Relaxed structures from a DFT study of H at the coincidence interface of Rh(111) with N-terminated TiN(111)

They can include metastable forms and reference structures, such as a clean host or a free molecule. Learned potentials proposed many of the starting structures, and made any amorphous part.

A slab (HN52Rh96Ti39), relaxed in r2SCAN with the first 42 atoms held:
188
Lattice="10.7495 0 0 -5.3747 9.3093 0 0 0 32.72" pbc="T T F"
Ti 4.55 0.288 12.48
Ti 7.422 0.958 12.477
Ti -0.469 1.658 12.48
Ti 2.421 2.4 12.529
Ti 5.373 3.112 12.477
Ti 8.263 3.81 12.477
Ti 0.378 4.551 12.488
Ti 3.299 5.223 12.488
Ti 6.228 5.936 12.48
Ti -1.627 6.724 12.529
Ti 1.257 7.416 12.488
Ti 4.141 8.067 12.529
Ti -3.73 8.833 12.622
N 0.759 2.892 13.415
N 3.698 3.566 13.418
N -1.256 5.034 13.418
N 1.645 5.73 13.367
N 4.545 6.382 13.415
N -0.37 7.916 13.415
N 2.493 8.59 13.418
N 2.907 0.768 13.537
N 5.789 1.435 13.547
N 8.667 2.158 13.547
N 6.601 4.289 13.547
N -3.284 7.118 13.537
N 5.31 9.304 13.537
Rh 4.339 1.011 15.246
Rh 9.76 1.114 15.246
Rh 6.96 5.757 15.246
Rh 1.761 1.071 15.317
Rh 6.95 1.084 15.296
Rh 8.39 3.339 15.296
Rh 0.394 3.373 15.324
Rh 3.078 3.438 15.32
Rh 5.717 3.459 15.296
Rh -1.057 5.635 15.32
Rh 1.645 5.73 15.347
Rh 4.311 5.826 15.324
Rh -2.448 7.959 15.317
Rh 0.228 7.992 15.324
Rh 2.913 8.118 15.32
Rh 5.621 8.16 15.317
N 10.744 0 6.518
N 2.882 0.716 6.519
N 5.777 1.433 6.507
N 8.676 2.148 6.507
N 0.818 2.861 6.508
N 3.711 3.579 6.507
N 6.607 4.301 6.507
N -1.251 5.017 6.507
N 1.645 5.73 6.501
N 4.543 6.448 6.508
N -3.316 7.167 6.518
N -0.425 7.881 6.508
N 2.475 8.595 6.507
Ti 9.091 0.48 7.277
Ti 1.232 1.195 7.286
Ti 4.125 1.907 7.277
Ti 7.02 2.627 7.265
Ti -0.835 3.347 7.269
Ti 2.057 4.059 7.265
Ti 4.95 4.774 7.268
Ti -2.905 5.495 7.277
Ti -0.008 6.21 7.265
Ti 2.887 6.923 7.265
Ti 5.779 7.64 7.286
Ti -2.075 8.356 7.286
Ti 0.821 9.07 7.268
N 4.534 0.24 8.818
N 7.434 0.955 8.805
N -0.419 1.667 8.818
N 2.467 2.384 8.817
N 5.364 3.104 8.805
N 8.261 3.822 8.805
N 0.406 4.534 8.805
N 3.3 5.255 8.805
N 6.196 5.974 8.817
N -1.664 6.692 8.817
N 1.229 7.401 8.805
N 4.132 8.115 8.817
N -3.73 8.833 8.834
Ti 5.792 1.431 9.93
Ti 8.669 2.162 9.931
Ti 0.807 2.869 9.931
Ti 3.71 3.557 9.934
Ti 6.598 4.288 9.93
Ti -1.27 5.028 9.935
Ti 1.644 5.731 9.908
Ti 4.542 6.434 9.93
Ti -0.414 7.887 9.931
Ti 2.495 8.606 9.935
Ti 10.748 -0.001 9.969
Ti 2.879 0.712 9.97
Ti -3.319 7.169 9.969
N -0.842 3.339 11.146
N 2.057 4.056 11.125
N 4.96 4.772 11.145
N -0.011 6.211 11.125
N 2.889 6.924 11.125
N 0.817 9.08 11.146
N 9.083 0.484 11.16
N 1.233 1.186 11.186
N 4.132 1.912 11.16
N 7.02 2.627 11.16
N -2.905 5.486 11.16
N 5.786 7.645 11.186
N -2.084 8.358 11.186
Rh 0.304 0.335 17.486
Rh 3.019 0.28 17.486
Rh 5.675 0.286 17.488
Rh 8.349 0.323 17.489
Rh -1.03 2.631 17.489
Rh 1.68 2.631 17.506
Rh 4.359 2.63 17.489
Rh 7.02 2.626 17.513
Rh -2.399 4.928 17.488
Rh 0.307 4.947 17.509
Rh 2.992 4.962 17.509
Rh 5.664 4.962 17.488
Rh -1.057 7.247 17.504
Rh -3.762 7.265 17.486
Rh 1.637 7.28 17.508
Rh 4.31 7.312 17.505
Rh 0.301 1.845 19.681
Rh 2.988 1.844 19.689
Rh 5.675 1.847 19.68
Rh 8.363 1.85 19.681
Rh -1.046 4.176 19.685
Rh 1.642 4.173 19.695
Rh 4.333 4.176 19.686
Rh 7.019 4.178 19.68
Rh -2.392 6.506 19.688
Rh 0.296 6.507 19.694
Rh 2.989 6.509 19.695
Rh 5.679 6.51 19.679
Rh -3.732 8.832 19.682
Rh -1.049 8.832 19.679
Rh 1.644 8.835 19.685
Rh 4.334 8.836 19.691
Rh 1.644 1.075 21.895
Rh 4.334 1.071 21.889
Rh 7.021 1.075 21.896
Rh 9.706 1.077 21.894
Rh 0.298 3.403 21.891
Rh 2.991 3.401 21.886
Rh 5.673 3.4 21.887
Rh 8.36 3.401 21.895
Rh -1.045 5.728 21.891
Rh 1.644 5.728 21.891
Rh 4.329 5.722 21.882
Rh 7.015 5.727 21.889
Rh -2.387 8.055 21.892
Rh 0.304 8.056 21.888
Rh 2.988 8.058 21.895
Rh 5.673 8.056 21.895
Rh 0.298 0.3 24.079
Rh 2.985 0.296 24.07
Rh 5.676 0.296 24.07
Rh 8.365 0.299 24.08
Rh -1.045 2.625 24.078
Rh 1.64 2.624 24.068
Rh 4.329 2.622 24.068
Rh 7.018 2.624 24.07
Rh 2.986 4.95 24.072
Rh -2.391 4.954 24.07
Rh 0.296 4.953 24.074
Rh 5.671 4.952 24.067
Rh -3.735 7.281 24.07
Rh -1.045 7.281 24.066
Rh 1.645 7.281 24.074
Rh 4.33 7.28 24.067
Rh 2.994 1.848 26.222
Rh 0.327 1.864 26.25
Rh 5.674 1.85 26.222
Rh -1.043 4.192 26.227
Rh 1.647 4.178 26.221
Rh 4.333 4.176 26.222
Rh 7.018 4.178 26.223
Rh -2.387 6.503 26.221
Rh 0.3 6.504 26.222
Rh 2.988 6.5 26.221
Rh 5.678 6.5 26.222
Rh -3.716 8.823 26.226
Rh -1.042 8.831 26.222
Rh 1.632 8.824 26.228
Rh 8.337 1.866 26.252
Rh 4.333 8.802 26.25
H 9.703 1.064 27.2

A slab (HN52Rh96Ti39), relaxed in r2SCAN with the first 42 atoms held:
188
Lattice="10.7495 0 0 -5.3747 9.3093 0 0 0 32.72" pbc="T T F"
Ti 4.55 0.288 12.48
Ti 7.422 0.958 12.477
Ti -0.469 1.658 12.48
Ti 2.421 2.4 12.529
Ti 5.373 3.112 12.477
Ti 8.263 3.81 12.477
Ti 0.378 4.551 12.488
Ti 3.299 5.223 12.488
Ti 6.228 5.936 12.48
Ti -1.627 6.724 12.529
Ti 1.257 7.416 12.488
Ti 4.141 8.067 12.529
Ti -3.73 8.833 12.622
N 0.759 2.892 13.415
N 3.698 3.566 13.418
N -1.256 5.034 13.418
N 1.645 5.73 13.367
N 4.545 6.382 13.415
N -0.37 7.916 13.415
N 2.493 8.59 13.418
N 2.907 0.768 13.537
N 5.789 1.435 13.547
N 8.667 2.158 13.547
N 6.601 4.289 13.547
N -3.284 7.118 13.537
N 5.31 9.304 13.537
Rh 4.339 1.011 15.246
Rh 9.76 1.114 15.246
Rh 6.96 5.757 15.246
Rh 1.761 1.071 15.317
Rh 6.95 1.084 15.296
Rh 8.39 3.339 15.296
Rh 0.394 3.373 15.324
Rh 3.078 3.438 15.32
Rh 5.717 3.459 15.296
Rh -1.057 5.635 15.32
Rh 1.645 5.73 15.347
Rh 4.311 5.826 15.324
Rh -2.448 7.959 15.317
Rh 0.228 7.992 15.324
Rh 2.913 8.118 15.32
Rh 5.621 8.16 15.317
N 10.745 0 6.518
N 2.882 0.716 6.518
N 5.777 1.433 6.506
N 8.676 2.148 6.507
N 0.818 2.862 6.508
N 3.711 3.579 6.507
N 6.607 4.301 6.506
N -1.251 5.017 6.507
N 1.646 5.73 6.5
N 4.544 6.448 6.508
N -3.316 7.167 6.518
N -0.425 7.882 6.507
N 2.476 8.595 6.507
Ti 9.091 0.48 7.276
Ti 1.232 1.196 7.286
Ti 4.125 1.907 7.276
Ti 7.02 2.627 7.265
Ti -0.835 3.347 7.268
Ti 2.057 4.059 7.265
Ti 4.95 4.774 7.268
Ti -2.905 5.495 7.276
Ti -0.008 6.21 7.265
Ti 2.887 6.923 7.265
Ti 5.78 7.64 7.286
Ti -2.075 8.356 7.285
Ti 0.821 9.07 7.268
N 4.534 0.24 8.817
N 7.435 0.955 8.805
N -0.419 1.667 8.817
N 2.467 2.384 8.817
N 5.364 3.104 8.805
N 8.261 3.822 8.805
N 0.406 4.534 8.805
N 3.3 5.255 8.805
N 6.196 5.974 8.817
N -1.664 6.692 8.816
N 1.229 7.401 8.805
N 4.132 8.115 8.817
N -3.729 8.833 8.833
Ti 5.793 1.431 9.93
Ti 8.669 2.162 9.931
Ti 0.807 2.869 9.93
Ti 3.711 3.557 9.933
Ti 6.598 4.288 9.93
Ti -1.27 5.028 9.933
Ti 1.645 5.73 9.909
Ti 4.542 6.435 9.93
Ti -0.413 7.887 9.93
Ti 2.495 8.606 9.934
Ti -0.001 0 9.969
Ti 2.88 0.712 9.969
Ti -3.318 7.17 9.969
N -0.842 3.339 11.146
N 2.057 4.056 11.124
N 4.96 4.772 11.145
N -0.011 6.211 11.125
N 2.889 6.924 11.124
N 0.817 9.08 11.145
N 9.083 0.484 11.16
N 1.233 1.186 11.186
N 4.132 1.912 11.16
N 7.02 2.627 11.16
N -2.905 5.486 11.16
N 5.786 7.645 11.185
N -2.084 8.359 11.185
Rh 0.304 0.335 17.485
Rh 3.019 0.279 17.485
Rh 5.675 0.286 17.488
Rh 8.349 0.322 17.488
Rh -1.03 2.632 17.488
Rh 1.681 2.631 17.504
Rh 4.359 2.629 17.488
Rh 7.019 2.626 17.512
Rh -2.398 4.928 17.488
Rh 0.307 4.947 17.507
Rh 2.991 4.962 17.509
Rh 5.665 4.962 17.488
Rh -1.056 7.247 17.503
Rh -3.762 7.265 17.485
Rh 1.637 7.28 17.507
Rh 4.31 7.311 17.504
Rh 0.302 1.845 19.678
Rh 2.989 1.845 19.688
Rh 5.675 1.849 19.679
Rh 8.364 1.85 19.679
Rh -1.046 4.176 19.683
Rh 1.645 4.172 19.695
Rh 4.333 4.176 19.683
Rh 7.018 4.178 19.679
Rh -2.392 6.506 19.688
Rh 0.296 6.507 19.692
Rh 2.992 6.508 19.695
Rh 5.679 6.509 19.678
Rh -3.731 8.832 19.68
Rh -1.049 8.834 19.679
Rh 1.645 8.835 19.684
Rh 4.335 8.835 19.688
Rh 1.644 1.074 21.89
Rh 4.334 1.07 21.889
Rh 7.021 1.074 21.892
Rh 9.708 1.077 21.888
Rh 0.299 3.403 21.887
Rh 2.989 3.4 21.891
Rh 5.676 3.399 21.889
Rh 8.361 3.403 21.892
Rh -1.044 5.729 21.889
Rh 1.643 5.729 21.89
Rh 4.329 5.726 21.888
Rh 7.016 5.728 21.889
Rh -2.388 8.056 21.89
Rh 0.304 8.054 21.886
Rh 2.99 8.059 21.891
Rh 5.674 8.056 21.89
Rh 0.3 0.299 24.067
Rh 2.986 0.296 24.07
Rh 5.675 0.29 24.066
Rh 8.365 0.299 24.072
Rh -1.045 2.625 24.07
Rh 1.641 2.624 24.069
Rh 4.319 2.616 24.06
Rh 7.027 2.619 24.062
Rh -2.385 4.958 24.067
Rh 0.297 4.954 24.068
Rh 2.98 4.954 24.07
Rh 5.672 4.963 24.059
Rh -3.735 7.28 24.07
Rh -1.045 7.28 24.064
Rh 1.644 7.28 24.069
Rh 4.331 7.28 24.069
H 5.675 3.401 25.588
Rh 0.301 1.848 26.222
Rh 2.977 1.841 26.23
Rh 8.377 1.842 26.232
Rh -1.032 4.175 26.223
Rh 1.636 4.175 26.221
Rh -2.382 6.512 26.221
Rh 0.301 6.504 26.22
Rh 2.985 6.513 26.221
Rh 5.677 6.519 26.23
Rh -3.73 8.832 26.222
Rh -1.047 8.822 26.221
Rh 1.651 8.823 26.223
Rh 4.334 8.833 26.223
Rh 5.678 1.769 26.276
Rh 4.264 4.217 26.277
Rh 7.09 4.215 26.276

A slab (HN52Rh96Ti39), relaxed in r2SCAN with the first 42 atoms held:
188
Lattice="10.7495 0 0 -5.3747 9.3093 0 0 0 32.72" pbc="T T F"
Ti 4.55 0.288 12.48
Ti 7.422 0.958 12.477
Ti -0.469 1.658 12.48
Ti 2.421 2.4 12.529
Ti 5.373 3.112 12.477
Ti 8.263 3.81 12.477
Ti 0.378 4.551 12.488
Ti 3.299 5.223 12.488
Ti 6.228 5.936 12.48
Ti -1.627 6.724 12.529
Ti 1.257 7.416 12.488
Ti 4.141 8.067 12.529
Ti -3.73 8.833 12.622
N 0.759 2.892 13.415
N 3.698 3.566 13.418
N -1.256 5.034 13.418
N 1.645 5.73 13.367
N 4.545 6.382 13.415
N -0.37 7.916 13.415
N 2.493 8.59 13.418
N 2.907 0.768 13.537
N 5.789 1.435 13.547
N 8.667 2.158 13.547
N 6.601 4.289 13.547
N -3.284 7.118 13.537
N 5.31 9.304 13.537
Rh 4.339 1.011 15.246
Rh 9.76 1.114 15.246
Rh 6.96 5.757 15.246
Rh 1.761 1.071 15.317
Rh 6.95 1.084 15.296
Rh 8.39 3.339 15.296
Rh 0.394 3.373 15.324
Rh 3.078 3.438 15.32
Rh 5.717 3.459 15.296
Rh -1.057 5.635 15.32
Rh 1.645 5.73 15.347
Rh 4.311 5.826 15.324
Rh -2.448 7.959 15.317
Rh 0.228 7.992 15.324
Rh 2.913 8.118 15.32
Rh 5.621 8.16 15.317
N 10.744 -0.001 6.518
N 2.882 0.715 6.518
N 5.777 1.432 6.506
N 8.676 2.148 6.506
N 0.817 2.861 6.508
N 3.711 3.579 6.507
N 6.607 4.301 6.506
N -1.251 5.016 6.507
N 1.645 5.73 6.5
N 4.543 6.448 6.507
N -3.316 7.166 6.518
N -0.426 7.881 6.507
N 2.475 8.595 6.507
Ti 9.091 0.48 7.276
Ti 1.231 1.195 7.286
Ti 4.124 1.907 7.276
Ti 7.02 2.627 7.264
Ti -0.835 3.346 7.268
Ti 2.057 4.058 7.265
Ti 4.95 4.774 7.268
Ti -2.906 5.494 7.276
Ti -0.009 6.209 7.265
Ti 2.887 6.923 7.265
Ti 5.779 7.639 7.286
Ti -2.076 8.356 7.286
Ti 0.82 9.07 7.268
N 4.533 0.24 8.817
N 7.434 0.955 8.805
N -0.419 1.667 8.817
N 2.467 2.384 8.817
N 5.364 3.104 8.805
N 8.261 3.822 8.805
N 0.406 4.534 8.805
N 3.3 5.255 8.805
N 6.196 5.973 8.817
N -1.664 6.691 8.817
N 1.229 7.401 8.805
N 4.132 8.115 8.817
N -3.73 8.833 8.833
Ti 5.792 1.431 9.93
Ti 8.669 2.161 9.93
Ti 0.806 2.869 9.93
Ti 3.71 3.557 9.934
Ti 6.598 4.288 9.93
Ti -1.271 5.028 9.934
Ti 1.644 5.73 9.909
Ti 4.542 6.435 9.93
Ti -0.414 7.887 9.93
Ti 2.495 8.606 9.934
Ti 10.748 0 9.969
Ti 2.88 0.712 9.969
Ti -3.319 7.17 9.968
N -0.842 3.338 11.146
N 2.057 4.056 11.125
N 4.96 4.772 11.145
N -0.011 6.211 11.125
N 2.889 6.924 11.124
N 0.817 9.08 11.146
N 9.083 0.483 11.16
N 1.233 1.186 11.186
N 4.132 1.912 11.16
N 7.019 2.627 11.16
N -2.906 5.486 11.16
N 5.786 7.645 11.185
N -2.084 8.358 11.185
Rh 0.306 0.335 17.486
Rh 3.021 0.28 17.485
Rh 5.677 0.288 17.488
Rh 8.35 0.324 17.489
Rh -1.029 2.633 17.488
Rh 1.683 2.632 17.504
Rh 4.362 2.63 17.488
Rh 7.021 2.626 17.513
Rh -2.397 4.93 17.488
Rh 0.309 4.948 17.508
Rh 2.993 4.964 17.507
Rh 5.667 4.964 17.488
Rh -1.055 7.249 17.504
Rh -3.76 7.266 17.486
Rh 1.638 7.281 17.508
Rh 4.313 7.312 17.504
Rh 0.306 1.848 19.678
Rh 2.991 1.848 19.687
Rh 5.677 1.852 19.682
Rh 8.367 1.853 19.682
Rh -1.043 4.179 19.682
Rh 1.647 4.176 19.694
Rh 4.336 4.179 19.683
Rh 7.021 4.181 19.68
Rh -2.389 6.508 19.69
Rh 0.299 6.508 19.693
Rh 2.994 6.509 19.694
Rh 5.682 6.511 19.68
Rh -3.728 8.833 19.683
Rh -1.046 8.835 19.679
Rh 1.647 8.836 19.686
Rh 4.339 8.837 19.689
Rh 1.649 1.077 21.891
Rh 4.339 1.075 21.886
Rh 7.025 1.078 21.894
Rh 9.71 1.081 21.887
Rh 0.303 3.407 21.887
Rh 2.993 3.403 21.89
Rh 5.679 3.401 21.889
Rh 8.365 3.404 21.89
Rh -1.041 5.731 21.89
Rh 1.648 5.732 21.89
Rh 4.334 5.729 21.887
Rh 7.02 5.73 21.893
Rh -2.382 8.059 21.896
Rh 0.31 8.059 21.886
Rh 2.992 8.061 21.889
Rh 5.678 8.059 21.896
Rh 0.306 0.301 24.069
Rh 2.99 0.298 24.069
Rh 5.678 0.299 24.069
Rh 8.371 0.301 24.069
Rh -1.04 2.631 24.068
Rh 1.646 2.628 24.065
Rh 4.334 2.625 24.069
Rh 7.022 2.631 24.07
Rh -2.387 4.96 24.07
Rh 0.301 4.958 24.07
Rh 2.991 4.954 24.07
Rh 5.677 4.958 24.068
Rh -3.729 7.284 24.079
Rh -1.042 7.284 24.068
Rh 1.649 7.284 24.073
Rh 4.338 7.281 24.069
Rh 0.306 1.855 26.221
Rh 2.996 1.854 26.221
Rh 5.683 1.854 26.222
Rh 8.367 1.853 26.222
Rh -1.036 4.178 26.222
Rh 1.652 4.179 26.218
Rh 4.338 4.179 26.222
Rh 7.026 4.164 26.22
Rh 0.309 6.507 26.221
Rh 2.994 6.508 26.221
Rh -1.023 8.843 26.219
Rh 1.651 8.836 26.222
Rh 4.325 8.844 26.219
Rh -2.356 6.493 26.258
Rh 5.658 6.494 26.258
Rh -3.724 8.863 26.258
H -3.724 7.282 27.198
